Relaxed crystal structures

Dy2HfS5 (Pnma), relaxed in r2SCAN:
{"group": "Pnma", "cell": {"a": 11.524, "b": 7.719, "c": 7.243}, "sites": [["Dy", "8d", 0.1787, 0.0026, 0.0218], ["Hf", "4c", 0.4946, 0.25, 0.0751], ["S", "4c", 0.2073, 0.25, 0.3105], ["S", "4c", 0.3188, 0.25, 0.8324], ["S", "4c", 0.4966, 0.25, 0.4473], ["S", "8d", 0.0936, 0.0358, 0.6605]]}

Tb2ZrSe5 (Pnma), relaxed in r2SCAN:
{"group": "Pnma", "cell": {"a": 12.194, "b": 8.086, "c": 7.622}, "sites": [["Tb", "8d", 0.1798, 0.004, 0.0203], ["Zr", "4c", 0.4951, 0.25, 0.0792], ["Se", "4c", 0.2082, 0.25, 0.308], ["Se", "4c", 0.32, 0.25, 0.8291], ["Se", "4c", 0.4971, 0.25, 0.4497], ["Se", "8d", 0.0955, 0.0373, 0.66]]}

La2ThS5 (Pnma), relaxed in r2SCAN:
{"group": "Pnma", "cell": {"a": 12.184, "b": 8.385, "c": 7.647}, "sites": [["La", "8d", 0.1767, 0.001, 0.0227], ["Th", "4c", 0.0087, 0.25, 0.5721], ["S", "4c", 0.0022, 0.25, 0.9549], ["S", "4c", 0.1878, 0.25, 0.3324], ["S", "4c", 0.2847, 0.25, 0.8045], ["S", "8d", 0.0974, 0.5403, 0.6625]]}

La2ThSe5 (Pnma), relaxed in r2SCAN:
{"group": "Pnma", "cell": {"a": 12.703, "b": 8.695, "c": 7.99}, "sites": [["La", "8d", 0.1778, -0.0002, 0.0224], ["Th", "4c", 0.0084, 0.25, 0.575], ["Se", "4c", 0.0019, 0.25, 0.9569], ["Se", "4c", 0.1862, 0.25, 0.3314], ["Se", "4c", 0.2844, 0.25, 0.8038], ["Se", "8d", 0.0975, 0.5425, 0.6639]]}
